Relaxed surfaces of PbThCe2Ge4O16 (C2)

Miller indices refer to the conventional cell with roughly a = 7.1 Å, b = 11.3 Å, c = 7.1 Å, beta = 90.1°. A slab's termination, or an adsorbate's site, needn't be the most stable one. Unless it was free, the lattice is the bulk crystal's, which may come from another functional.

A (010) slab (4 Ce, 8 Ge, 32 O, 2 Pb and 2 Th atoms), relaxed in r2SCAN with the first 16 atoms held:
48
Lattice="7.144 0 0 0.0041 7.1491 0 0 0 26.0172" pbc="T T F"
O 6.969 1.538 6.584
O 0.182 5.61 6.586
O 3.759 2.026 6.688
O 3.391 5.124 6.688
Ge 0.001 -0.001 7.374
Th 0.002 3.574 7.537
Ge 3.575 3.575 7.578
Pb 3.572 0.002 7.664
O 1.513 0.297 8.348
O 5.636 6.852 8.347
O 2.082 3.282 8.491
O 5.067 3.868 8.493
O 3.898 1.406 9.51
O 6.884 2.107 9.51
O 0.264 5.042 9.511
O 3.25 5.743 9.51
Ce 1.806 1.756 10.382
Ge 5.389 1.778 10.391
Ge 1.759 5.371 10.392
Ce 5.342 5.394 10.382
O 5.747 0.287 11.276
O 5.056 3.272 11.283
O 2.093 3.877 11.284
O 1.401 6.862 11.276
O 3.238 1.464 12.282
O 3.91 5.686 12.283
O 0.363 2.063 12.388
O 6.787 5.084 12.386
Ge 3.572 0 13.203
Th 3.575 3.575 13.238
Pb 0.004 7.148 13.214
Ge 0.003 3.574 13.271
O 5.112 0.354 14.056
O 2.036 6.796 14.056
O 5.674 3.234 14.171
O 1.475 3.915 14.171
O 0.288 1.472 15.211
O 3.329 2.007 15.2
O 3.82 5.143 15.2
O 6.861 5.68 15.208
Ge 1.813 1.726 16.103
Ce 5.419 1.826 16.066
Ce 1.73 5.323 16.066
Ge 5.337 5.424 16.102
O 1.962 0.174 16.926
O 1.633 3.273 16.929
O 5.521 3.878 16.928
O 5.189 6.975 16.927

A (010) slab with H added as an adsorbate (4 Ce, 8 Ge, 1 H, 32 O, 2 Pb and 2 Th atoms, net moment 1 μB), relaxed in r2SCAN with the first 16 atoms held:
49
Lattice="7.144 0 0 0.0041 7.1491 0 0 0 26.0172" pbc="T T F"
O 6.969 1.538 6.584
O 0.182 5.61 6.586
O 3.759 2.026 6.688
O 3.391 5.124 6.688
Ge 0.001 -0.001 7.374
Th 0.002 3.574 7.537
Ge 3.575 3.575 7.578
Pb 3.572 0.002 7.664
O 1.513 0.297 8.348
O 5.636 6.852 8.347
O 2.082 3.282 8.491
O 5.067 3.868 8.493
O 3.898 1.406 9.51
O 6.884 2.107 9.51
O 0.264 5.042 9.511
O 3.25 5.743 9.51
Ce 1.813 1.764 10.388
Ge 5.386 1.783 10.384
Ge 1.763 5.365 10.379
Ce 5.335 5.384 10.395
O 5.714 0.287 11.259
O 5.022 3.252 11.301
O 2.122 3.893 11.295
O 1.441 6.859 11.262
O 3.239 1.456 12.363
O 0.407 2.117 12.362
O 6.741 5.023 12.357
O 3.917 5.687 12.36
Pb 0.024 7.137 13.138
Ge 0.006 3.573 13.266
Th 3.559 3.574 13.271
Ge 3.57 7.143 13.281
O 5.042 0.316 14.227
O 5.714 3.195 14.229
O 1.429 3.98 14.223
O 2.102 6.793 14.216
O 3.343 2.107 15.265
O 3.831 5.027 15.308
O 0.358 1.512 15.613
O 6.779 5.671 15.699
Ce 5.434 1.71 16.003
Ce 1.733 5.409 16.091
Ge 1.937 1.849 16.341
Ge 5.249 5.145 16.345
O 2.304 0.298 17.115
O 1.794 3.442 17.082
O 5.404 3.587 17.11
O 4.907 6.642 17.325
H 3.943 6.846 17.445

A (010) slab with H added as an adsorbate (4 Ce, 8 Ge, 1 H, 32 O, 2 Pb and 2 Th atoms, net moment 1 μB), relaxed in r2SCAN with the first 16 atoms held:
49
Lattice="7.144 0 0 0.0041 7.1491 0 0 0 26.0172" pbc="T T F"
O 6.969 1.538 6.584
O 0.182 5.61 6.586
O 3.759 2.026 6.688
O 3.391 5.124 6.688
Ge 0.001 -0.001 7.374
Th 0.002 3.574 7.537
Ge 3.575 3.575 7.578
Pb 3.572 0.002 7.664
O 1.513 0.297 8.348
O 5.636 6.852 8.347
O 2.082 3.282 8.491
O 5.067 3.868 8.493
O 3.898 1.406 9.51
O 6.884 2.107 9.51
O 0.264 5.042 9.511
O 3.25 5.743 9.51
Ce 1.807 1.775 10.392
Ge 5.383 1.789 10.378
Ge 1.763 5.368 10.386
Ce 5.341 5.378 10.388
O 5.69 0.294 11.268
O 5.019 3.261 11.289
O 2.133 3.894 11.292
O 1.449 6.864 11.269
O 3.227 1.477 12.35
O 0.396 2.129 12.368
O 6.758 5.023 12.367
O 3.922 5.673 12.356
Ge 3.582 0.003 13.222
Pb 7.12 0.014 13.154
Th 3.589 3.568 13.277
Ge 7.143 3.575 13.31
O 5.006 0.365 14.204
O 5.676 3.192 14.215
O 1.472 3.943 14.225
O 2.15 6.828 14.21
O 0.242 1.474 15.406
O 3.24 2.175 15.431
O 3.889 4.995 15.389
O 6.908 5.583 15.446
Ce 1.82 5.518 16
Ce 5.324 1.616 16.101
Ge 1.75 1.739 16.239
Ge 5.402 5.233 16.314
O 2.015 0.249 17.105
O 5.692 3.673 17.093
O 5.173 6.797 17.099
O 1.396 3.252 17.201
H 0.42 3.333 17.33

A (010) slab with H added as an adsorbate (4 Ce, 8 Ge, 1 H, 32 O, 2 Pb and 2 Th atoms, net moment 1 μB), relaxed in r2SCAN with the first 16 atoms held:
49
Lattice="7.144 0 0 0.0041 7.1491 0 0 0 26.0172" pbc="T T F"
O 1.964 0.183 6.586
O 1.632 3.281 6.585
O 5.511 3.866 6.584
O 5.182 6.966 6.587
Ge 1.81 1.734 7.41
Ce 5.412 1.817 7.448
Ce 1.736 5.332 7.45
Ge 5.336 5.414 7.41
O 0.285 1.472 8.3
O 3.325 2.012 8.318
O 3.823 5.137 8.32
O 6.862 5.676 8.298
O 5.671 3.232 9.338
O 1.477 3.918 9.338
O 5.106 0.349 9.461
O 2.042 6.801 9.46
Ge 0.002 3.569 10.237
Pb 0.01 0.018 10.27
Th 3.564 3.56 10.291
Ge 3.576 7.148 10.325
O 0.381 2.049 11.111
O 6.819 5.107 11.102
O 3.903 5.687 11.25
O 3.244 1.451 11.258
O 5.121 3.302 12.145
O 2.065 3.8 12.241
O 5.774 0.35 12.263
O 1.459 6.816 12.284
Ge 5.406 1.861 13.112
Ge 1.758 5.3 13.148
Ce 5.408 5.446 13.076
Ce 1.795 1.696 13.181
O 3.927 1.517 14.017
O 0.283 5.002 14.043
O 6.863 2.137 14.076
O 3.228 5.451 14.102
O 5.145 4.089 14.79
O 1.58 0.355 15.096
O 5.751 6.904 15.311
O 2.101 3.3 15.376
Ge 3.574 4.269 15.696
H 5.245 6.255 15.885
Th 7.006 3.541 16.062
Ge 0.219 7.137 16.175
Pb 3.568 0.916 16.258
O 3.885 5.682 16.723
O 4.354 3.035 16.881
O 0.355 5.58 16.929
O 0.02 1.487 17.03

A (010) slab with H added as an adsorbate (4 Ce, 8 Ge, 1 H, 32 O, 2 Pb and 2 Th atoms, net moment 1 μB), relaxed in r2SCAN with the first 16 atoms held:
49
Lattice="7.144 0 0 0.0041 7.1491 0 0 0 26.0172" pbc="T T F"
O 1.964 0.183 6.586
O 1.632 3.281 6.585
O 5.511 3.866 6.584
O 5.182 6.966 6.587
Ge 1.81 1.734 7.41
Ce 5.412 1.817 7.448
Ce 1.736 5.332 7.45
Ge 5.336 5.414 7.41
O 0.285 1.472 8.3
O 3.325 2.012 8.318
O 3.823 5.137 8.32
O 6.862 5.676 8.298
O 5.671 3.232 9.338
O 1.477 3.918 9.338
O 5.106 0.349 9.461
O 2.042 6.801 9.46
Pb 0.001 0.024 10.238
Ge 7.143 3.575 10.242
Th 3.571 3.56 10.308
Ge 3.581 7.136 10.326
O 0.42 2.053 11.095
O 6.846 5.121 11.109
O 3.244 1.443 11.245
O 3.916 5.695 11.281
O 5.166 3.308 12.112
O 5.83 0.371 12.192
O 2.136 3.768 12.294
O 1.506 6.754 12.342
Ge 5.437 1.866 13.087
Ce 5.467 5.495 13.107
Ce 1.786 1.628 13.152
Ge 1.773 5.243 13.198
O 3.938 1.476 13.952
O 6.889 2.162 14.055
O 0.3 4.916 14.074
O 3.175 5.401 14.263
O 5.1 4.008 14.716
O 5.839 6.881 15.023
O 1.656 0.426 15.151
O 2.061 3.235 15.487
Ge 3.628 4.217 15.731
H 2.208 2.395 15.952
Ge 0.178 7.095 16.034
Pb 3.974 0.462 16.122
Th 6.778 3.527 16.135
O 4.365 2.89 16.797
O 7.012 1.431 16.928
O 3.802 5.489 16.92
O 0.291 5.558 16.858

A (010) slab with H added as an adsorbate (4 Ce, 8 Ge, 1 H, 32 O, 2 Pb and 2 Th atoms, net moment 1 μB), relaxed in r2SCAN with the first 16 atoms held:
49
Lattice="7.144 0 0 0.0041 7.1491 0 0 0 26.0172" pbc="T T F"
O 1.964 0.183 6.586
O 1.632 3.281 6.585
O 5.511 3.866 6.584
O 5.182 6.966 6.587
Ge 1.81 1.734 7.41
Ce 5.412 1.817 7.448
Ce 1.736 5.332 7.45
Ge 5.336 5.414 7.41
O 0.285 1.472 8.3
O 3.325 2.012 8.318
O 3.823 5.137 8.32
O 6.862 5.676 8.298
O 5.671 3.232 9.338
O 1.477 3.918 9.338
O 5.106 0.349 9.461
O 2.042 6.801 9.46
Ge 0.003 3.576 10.242
Pb 0 0.011 10.293
Ge 3.571 0.003 10.311
Th 3.575 3.569 10.278
O 0.357 2.06 11.122
O 6.792 5.094 11.128
O 3.241 1.465 11.226
O 3.899 5.695 11.251
O 5.759 0.315 12.244
O 5.073 3.317 12.244
O 2.072 3.841 12.205
O 1.396 6.839 12.236
Ge 5.395 1.808 13.135
Ge 1.758 5.335 13.072
Ce 5.315 5.435 13.135
Ce 1.835 1.708 13.157
O 3.88 1.492 13.969
O 3.215 5.689 14.004
O 6.869 2.171 14.051
O 0.313 5.031 14.056
O 2.13 3.137 15.023
O 5.568 6.84 15.012
O 1.376 0.396 15.247
O 5.114 3.926 15.197
Th 0.126 3.683 15.932
Ge 3.617 3.381 15.976
Ge 6.996 7.119 16.002
Pb 3.416 6.864 16.05
O 6.56 1.471 16.95
O 3.973 1.917 16.89
O 0.034 5.668 16.938
H 5.547 1.578 17.008
O 3.028 4.731 16.955

A (010) slab with H added as an adsorbate (4 Ce, 8 Ge, 1 H, 32 O, 2 Pb and 2 Th atoms, net moment 1 μB), relaxed in r2SCAN with the first 16 atoms held:
49
Lattice="7.144 0 0 0.0041 7.1491 0 0 0 26.0172" pbc="T T F"
O 1.964 0.183 6.586
O 1.632 3.281 6.585
O 5.511 3.866 6.584
O 5.182 6.966 6.587
Ge 1.81 1.734 7.41
Ce 5.412 1.817 7.448
Ce 1.736 5.332 7.45
Ge 5.336 5.414 7.41
O 0.285 1.472 8.3
O 3.325 2.012 8.318
O 3.823 5.137 8.32
O 6.862 5.676 8.298
O 5.671 3.232 9.338
O 1.477 3.918 9.338
O 5.106 0.349 9.461
O 2.042 6.801 9.46
Ge 0.002 3.576 10.241
Pb 0 0.012 10.295
Ge 3.571 0.005 10.311
Th 3.575 3.572 10.277
O 0.359 2.062 11.124
O 6.795 5.095 11.127
O 3.239 1.468 11.226
O 3.895 5.696 11.25
O 5.754 0.316 12.233
O 5.075 3.315 12.234
O 2.079 3.844 12.219
O 1.39 6.846 12.243
Ge 5.397 1.809 13.123
Ge 1.758 5.342 13.078
Ce 5.313 5.435 13.134
Ce 1.843 1.716 13.16
O 3.883 1.488 13.96
O 6.873 2.166 14.04
O 3.216 5.698 14.007
O 0.311 5.025 14.055
O 5.584 6.84 15.005
O 2.133 3.151 15.066
O 5.108 3.927 15.154
O 1.382 0.398 15.25
Th 0.102 3.659 15.921
Ge 3.63 3.417 15.999
Pb 3.439 6.897 16.038
Ge 7.008 7.102 16.005
O 4.002 1.959 16.912
O 0.039 5.646 16.931
O 6.576 1.449 16.955
H 5.567 1.569 17.039
O 3.116 4.795 16.975

A (010) slab with H added as an adsorbate (4 Ce, 8 Ge, 1 H, 32 O, 2 Pb and 2 Th atoms, net moment 1 μB), relaxed in r2SCAN with the first 16 atoms held:
49
Lattice="7.144 0 0 0.0041 7.1491 0 0 0 26.0172" pbc="T T F"
O 1.964 0.183 6.586
O 1.632 3.281 6.585
O 5.511 3.866 6.584
O 5.182 6.966 6.587
Ge 1.81 1.734 7.41
Ce 5.412 1.817 7.448
Ce 1.736 5.332 7.45
Ge 5.336 5.414 7.41
O 0.285 1.472 8.3
O 3.325 2.012 8.318
O 3.823 5.137 8.32
O 6.862 5.676 8.298
O 5.671 3.232 9.338
O 1.477 3.918 9.338
O 5.106 0.349 9.461
O 2.042 6.801 9.46
Ge 0.003 3.574 10.237
Pb 0.001 0.013 10.285
Ge 3.57 0.005 10.318
Th 3.575 3.568 10.285
O 0.355 2.06 11.118
O 6.793 5.091 11.123
O 3.233 1.466 11.233
O 3.9 5.693 11.248
O 5.743 0.323 12.237
O 5.058 3.311 12.249
O 2.07 3.841 12.214
O 1.387 6.845 12.233
Ge 5.381 1.807 13.145
Ge 1.744 5.342 13.071
Ce 5.352 5.435 13.121
Ce 1.795 1.729 13.162
O 3.863 1.487 13.987
O 6.867 2.181 14.032
O 0.302 5 14.037
O 3.219 5.651 13.995
O 5.595 6.877 15.006
O 2.115 3.124 15.119
O 1.377 0.336 15.159
O 5.094 3.959 15.155
Pb 3.428 6.909 15.907
Ge 3.593 3.565 15.963
Th 0.084 3.7 15.995
Ge 6.991 0.087 16.065
O 6.657 1.618 16.875
O 3.047 4.919 16.926
O 7.146 5.737 16.946
O 3.935 2.136 16.999
H 4.905 1.95 17.075

A (010) slab (4 Ce, 8 Ge, 32 O, 2 Pb and 2 Th atoms), relaxed in r2SCAN with the first 16 atoms held:
48
Lattice="7.144 0 0 0.0041 7.1491 0 0 0 26.0172" pbc="T T F"
O 1.964 0.183 6.586
O 1.632 3.281 6.585
O 5.511 3.866 6.584
O 5.182 6.966 6.587
Ge 1.81 1.734 7.41
Ce 5.412 1.817 7.448
Ce 1.736 5.332 7.45
Ge 5.336 5.414 7.41
O 0.285 1.472 8.3
O 3.325 2.012 8.318
O 3.823 5.137 8.32
O 6.862 5.676 8.298
O 5.671 3.232 9.338
O 1.477 3.918 9.338
O 5.106 0.349 9.461
O 2.042 6.801 9.46
Ge 0.002 3.575 10.233
Pb 0 0.002 10.296
Ge 3.572 0 10.321
Th 3.574 3.574 10.279
O 0.359 2.065 11.122
O 6.789 5.085 11.122
O 3.233 1.466 11.233
O 3.916 5.683 11.233
O 5.752 0.294 12.247
O 5.065 3.276 12.23
O 2.082 3.874 12.228
O 1.396 6.857 12.245
Ce 1.788 1.76 13.132
Ge 5.392 1.785 13.129
Ge 1.756 5.365 13.128
Ce 5.36 5.39 13.129
O 3.877 1.426 13.975
O 6.879 2.12 14.028
O 0.27 5.031 14.029
O 3.272 5.723 13.974
O 2.072 3.279 15.033
O 5.077 3.87 15.036
O 1.506 0.282 15.164
O 5.641 6.869 15.166
Pb 3.572 0 15.826
Ge 3.574 3.575 15.93
Th 0.002 3.575 16.009
Ge 0 0 16.152
O 3.766 2.021 16.813
O 3.379 5.128 16.812
O 6.981 1.535 16.948
O 0.167 5.614 16.949
